Relaxed structures: P6/mmm LaZn5(10-10) on P-4m2 InGaP2(112) [zincblende (110)]

2 cells of LaZn5(10-10) on 1 of InGaP2(112), with [1-210] along [1-10]; the film is strained by +4.2% and −4.1% in the plane and +0.5% along its normal. The learned potential PET-MAD placed the film on the substrate, for up to three pairs of terminations. DFT then relaxed up to 6 Å on each side of the interface, with the rest of the substrate held and the rest of the film rigid, and the same atoms of each slab alone.

The interface (11 Ga, 11 In, 6 La, 22 P and 30 Zn atoms), relaxed in r2SCAN+rVV10:
80
Lattice="5.6352 0 0 0 8.0219 0 0 0 48" pbc="T T F"
P 4.179 1.657 6.699
P 3.953 5.893 6.855
In 5.257 3.819 7.363
Ga 5.234 7.747 7.428
In 2.818 1.778 8.876
P 1.402 7.706 8.918
Ga 2.808 5.791 8.951
P 1.413 3.874 9.096
P 4.22 5.732 10.899
P 4.183 1.892 11.049
Ga 5.616 3.798 11.02
In 5.619 7.838 11.024
P 1.409 3.742 12.914
Ga 2.818 1.822 12.999
In 2.818 5.833 12.999
P 1.409 7.925 13.084
P 4.226 1.762 14.919
In 0 3.854 15.004
Ga 0 7.865 15.004
P 4.226 5.945 15.089
P 1.409 7.805 16.925
In 2.818 1.875 17.01
Ga 2.818 5.886 17.01
P 1.409 3.966 17.095
P 4.226 5.826 18.93
Ga 0 3.906 19.015
In 0 7.917 19.015
P 4.226 1.987 19.1
P 1.409 3.846 20.935
Ga 2.818 1.927 21.02
In 2.818 5.938 21.02
P 1.409 0.007 21.105
P 4.218 1.864 22.933
In 0.015 3.939 23.044
Ga 5.612 7.968 23.002
P 4.241 6.033 23.098
P 1.395 7.889 24.902
In 2.829 1.951 25.036
Ga 2.817 5.992 24.99
P 1.425 4.065 25.151
P 4.037 5.954 27.012
P 4.26 2.042 27.14
Ga 0.09 4.11 27.141
In 0.215 7.893 27.124
La 2.936 3.968 28.98
La 3.024 7.982 29.021
Zn 0.298 1.974 29.1
Zn 0.324 5.913 29.115
Zn 0.144 7.953 30.643
Zn 0.084 3.951 30.686
Zn 4.354 1.934 31.305
Zn 4.352 5.968 31.295
Zn 1.591 1.958 31.387
Zn 1.593 5.948 31.401
Zn 3.05 3.953 32.215
Zn 3.01 7.962 32.225
Zn 3.013 1.95 33.73
La 0.225 3.95 33.747
Zn 2.986 5.956 33.727
La 0.201 7.967 33.732
Zn 3.035 3.954 35.282
Zn 3.035 7.965 35.282
Zn 1.628 1.945 36.081
Zn 4.445 1.947 36.084
Zn 1.628 5.956 36.081
Zn 4.445 5.958 36.084
Zn 0.216 3.952 36.856
Zn 0.216 7.963 36.856
Zn 0.216 1.944 38.43
La 3.036 3.949 38.36
Zn 0.216 5.955 38.43
La 3.036 7.959 38.36
Zn 0.216 3.947 40.194
Zn 0.216 7.958 40.194
Zn 1.714 1.941 40.582
Zn 4.351 1.941 40.581
Zn 1.714 5.952 40.582
Zn 4.351 5.952 40.581
Zn 3.033 3.946 41.409
Zn 3.033 7.957 41.409

The strained slab of P6/mmm LaZn5(10-10) alone (6 La and 30 Zn atoms), relaxed in r2SCAN+rVV10:
36
Lattice="5.6352 0 0 0 8.0219 0 0 0 25.6" pbc="T T F"
Zn 0.19 1.949 6.606
Zn 0.196 5.959 6.605
La 3.015 3.952 6.698
La 3.015 7.966 6.698
Zn 0.197 3.954 8.086
Zn 0.197 7.964 8.085
Zn 1.63 1.948 8.901
Zn 4.39 1.948 8.901
Zn 1.631 5.959 8.902
Zn 4.389 5.959 8.899
Zn 3.007 3.954 9.79
Zn 3.006 7.965 9.79
La 0.189 3.953 11.213
La 0.188 7.964 11.213
Zn 3.008 1.949 11.27
Zn 3.008 5.96 11.27
Zn 3.006 3.955 12.798
Zn 3.006 7.966 12.798
Zn 1.598 1.946 13.598
Zn 4.416 1.948 13.601
Zn 1.598 5.957 13.598
Zn 4.416 5.959 13.601
Zn 0.187 3.953 14.372
Zn 0.187 7.964 14.372
Zn 0.186 1.946 15.946
La 3.006 3.95 15.876
Zn 0.186 5.957 15.946
La 3.006 7.961 15.876
Zn 0.187 3.948 17.71
Zn 0.187 7.959 17.71
Zn 1.685 1.943 18.099
Zn 4.321 1.943 18.098
Zn 1.685 5.954 18.099
Zn 4.321 5.954 18.098
Zn 3.003 3.947 18.926
Zn 3.003 7.958 18.926

The interface (11 Ga, 11 In, 6 La, 22 P and 30 Zn atoms), relaxed in r2SCAN+rVV10:
80
Lattice="5.6352 0 0 0 8.0219 0 0 0 48" pbc="T T F"
P 4.179 1.657 6.748
P 3.953 5.893 6.904
In 5.257 3.819 7.412
Ga 5.234 7.747 7.477
In 2.818 1.778 8.925
Ga 2.808 5.791 9.001
P 1.402 7.706 8.968
P 1.413 3.874 9.145
P 4.22 5.732 10.948
P 4.183 1.892 11.098
Ga 5.616 3.798 11.069
In 5.619 7.838 11.073
Ga 2.818 1.822 13.048
P 1.409 3.742 12.963
In 2.818 5.833 13.048
P 1.409 7.925 13.133
P 4.226 1.762 14.969
In 0 3.854 15.054
P 4.226 5.945 15.138
Ga 0 7.865 15.054
P 1.409 7.805 16.974
In 2.818 1.875 17.059
P 1.409 3.966 17.144
Ga 2.818 5.886 17.059
P 4.226 5.826 18.979
P 4.226 1.987 19.149
Ga 0 3.906 19.064
In 0 7.917 19.064
P 1.409 3.846 20.985
Ga 2.818 1.927 21.069
In 2.818 5.938 21.069
P 1.409 0.007 21.154
P 4.235 1.86 22.977
In 0.021 3.944 23.099
P 4.254 6.042 23.146
Ga 0.004 7.967 23.079
Ga 2.848 5.995 25.045
P 1.404 7.882 25.007
In 2.834 1.951 25.064
P 1.45 4.074 25.185
P 4.336 2.074 27.121
P 4.121 5.94 27.056
Ga 0.194 4.089 27.226
In 0.309 7.947 27.296
Zn 2.113 5.834 28.342
Zn 2.252 2.018 28.352
La 4.975 5.915 29.84
Zn 1.942 7.945 29.823
La 5.058 1.982 29.881
Zn 2.004 3.929 29.966
Zn 2.198 1.904 31.406
Zn 2.147 5.963 31.386
Zn 3.548 7.937 32.132
Zn 0.656 7.953 32.129
Zn 0.656 3.938 32.169
Zn 3.54 3.949 32.175
Zn 4.875 1.924 33.029
Zn 4.888 5.954 33.023
La 2.054 1.931 34.524
Zn 4.874 3.94 34.525
La 2.054 5.942 34.524
Zn 4.874 7.951 34.525
Zn 4.873 1.937 36.078
Zn 4.873 5.947 36.078
Zn 0.635 3.94 36.844
Zn 3.474 3.941 36.847
Zn 0.635 7.951 36.844
Zn 3.474 7.951 36.847
Zn 2.05 1.935 37.625
Zn 2.05 5.946 37.625
Zn 2.047 3.939 39.117
Zn 2.047 7.95 39.117
La 4.869 1.933 39.228
La 4.869 5.944 39.228
Zn 2.049 1.932 40.841
Zn 2.049 5.943 40.841
Zn 0.523 3.937 41.263
Zn 3.571 3.937 41.256
Zn 0.523 7.948 41.263
Zn 3.571 7.947 41.256

The strained slab of P6/mmm LaZn5(10-10) alone (6 La and 30 Zn atoms), relaxed in r2SCAN+rVV10:
36
Lattice="5.6352 0 0 0 8.0219 0 0 0 25.92" pbc="T T F"
Zn 2.158 1.934 6.48
Zn 2.16 5.946 6.48
La 4.976 1.936 8.009
Zn 2.16 3.94 7.958
La 4.977 5.947 8.009
Zn 2.163 7.951 7.959
Zn 2.158 1.935 9.529
Zn 2.161 5.946 9.529
Zn 0.716 3.942 10.213
Zn 3.605 3.94 10.213
Zn 0.716 7.951 10.213
Zn 3.606 7.952 10.214
Zn 4.981 1.936 11.132
Zn 4.979 5.947 11.132
La 2.162 1.933 12.636
Zn 4.982 3.943 12.637
La 2.162 5.944 12.636
Zn 4.982 7.954 12.637
Zn 4.981 1.939 14.19
Zn 4.981 5.95 14.19
Zn 0.743 3.942 14.956
Zn 3.582 3.943 14.96
Zn 0.743 7.953 14.956
Zn 3.582 7.954 14.96
Zn 2.158 1.937 15.737
Zn 2.158 5.948 15.737
Zn 2.155 3.941 17.229
Zn 2.155 7.952 17.229
La 4.977 1.936 17.34
La 4.977 5.947 17.34
Zn 2.157 1.934 18.953
Zn 2.157 5.945 18.953
Zn 0.631 3.939 19.375
Zn 3.679 3.939 19.369
Zn 0.631 7.95 19.375
Zn 3.679 7.95 19.369

The interface (11 Ga, 11 In, 6 La, 22 P and 30 Zn atoms), relaxed in r2SCAN+rVV10:
80
Lattice="5.6352 0 0 0 8.0219 0 0 0 48" pbc="T T F"
P 4.179 1.657 6.888
P 3.953 5.893 7.044
In 5.257 3.819 7.552
Ga 5.234 7.747 7.617
In 2.818 1.778 9.065
Ga 2.808 5.791 9.141
P 1.402 7.706 9.107
P 1.413 3.874 9.285
P 4.22 5.732 11.088
P 4.183 1.892 11.238
Ga 5.616 3.798 11.209
In 5.619 7.838 11.213
P 1.409 3.742 13.103
Ga 2.818 1.822 13.188
In 2.818 5.833 13.188
P 1.409 7.925 13.273
P 4.226 1.762 15.109
In 0 3.854 15.194
Ga 0 7.865 15.194
P 4.226 5.945 15.278
P 1.409 7.805 17.114
In 2.818 1.875 17.199
Ga 2.818 5.886 17.199
P 1.409 3.966 17.284
P 4.226 5.826 19.119
Ga 0 3.906 19.204
In 0 7.917 19.204
P 4.226 1.987 19.289
P 1.409 3.846 21.125
Ga 2.818 1.927 21.209
In 2.818 5.938 21.209
P 1.409 0.007 21.294
P 4.218 1.917 23.105
Ga 5.621 0.004 23.214
In 0.004 4.001 23.235
P 4.236 6.1 23.273
Ga 2.799 6.092 25.147
In 2.793 2.06 25.175
P 1.371 7.992 25.15
P 1.4 4.185 25.344
P 4.111 6.106 27.095
P 4.298 2.24 27.182
Ga 0.031 4.239 27.336
In 0.123 0.087 27.382
Zn 2.654 6.572 28.84
Zn 2.769 2.562 28.883
Zn 1.356 4.526 29.615
Zn 1.476 0.571 29.767
Zn 4.137 4.612 29.848
Zn 4.133 0.561 29.916
Zn 0.006 2.568 30.435
Zn 0.058 6.593 30.359
Zn 0.11 0.568 32.029
La 2.827 2.611 32.038
Zn 0.103 4.604 32.009
La 2.849 6.584 32.048
Zn 0.015 2.59 33.562
Zn 0.025 6.597 33.572
Zn 1.448 0.585 34.391
Zn 4.266 0.583 34.388
Zn 1.448 4.596 34.391
Zn 4.266 4.593 34.388
Zn 2.853 2.591 35.19
Zn 2.853 6.602 35.19
Zn 2.853 0.584 36.695
La 0.037 2.587 36.709
Zn 2.853 4.595 36.695
La 0.037 6.598 36.709
Zn 2.854 2.59 38.199
Zn 2.854 6.601 38.199
Zn 1.493 0.583 39.051
Zn 4.21 0.582 39.051
Zn 1.493 4.594 39.051
Zn 4.21 4.593 39.051
Zn 0.038 2.586 39.82
Zn 0.038 6.597 39.82
Zn 0.012 0.578 41.296
La 2.855 2.589 41.308
Zn 0.012 4.589 41.296
La 2.855 6.6 41.308

The strained slab of P6/mmm LaZn5(10-10) alone (6 La and 30 Zn atoms), relaxed in r2SCAN+rVV10:
36
Lattice="5.6352 0 0 0 8.0219 0 0 0 25.6" pbc="T T F"
Zn 2.753 2.773 6.637
Zn 2.758 6.784 6.637
Zn 1.415 0.766 7.41
Zn 4.093 0.769 7.41
Zn 1.415 4.78 7.408
Zn 4.094 4.778 7.409
Zn 5.573 2.773 7.68
Zn 5.57 6.784 7.69
Zn 5.57 0.769 9.586
Zn 5.57 4.778 9.586
La 2.755 2.774 9.72
La 2.754 6.785 9.72
Zn 5.573 2.774 11.169
Zn 5.573 6.785 11.168
Zn 1.345 0.77 12.007
Zn 4.163 0.768 12.004
Zn 1.345 4.781 12.007
Zn 4.163 4.779 12.004
Zn 2.75 2.776 12.806
Zn 2.75 6.787 12.806
Zn 2.75 0.77 14.31
La 5.569 2.772 14.325
Zn 2.75 4.78 14.31
La 5.569 6.783 14.325
Zn 2.751 2.776 15.814
Zn 2.751 6.787 15.814
Zn 1.389 0.769 16.667
Zn 4.106 0.768 16.667
Zn 1.389 4.779 16.667
Zn 4.106 4.779 16.667
Zn 5.569 2.772 17.436
Zn 5.569 6.783 17.436
Zn 5.544 0.763 18.912
La 2.752 2.775 18.924
Zn 5.544 4.774 18.912
La 2.752 6.786 18.924
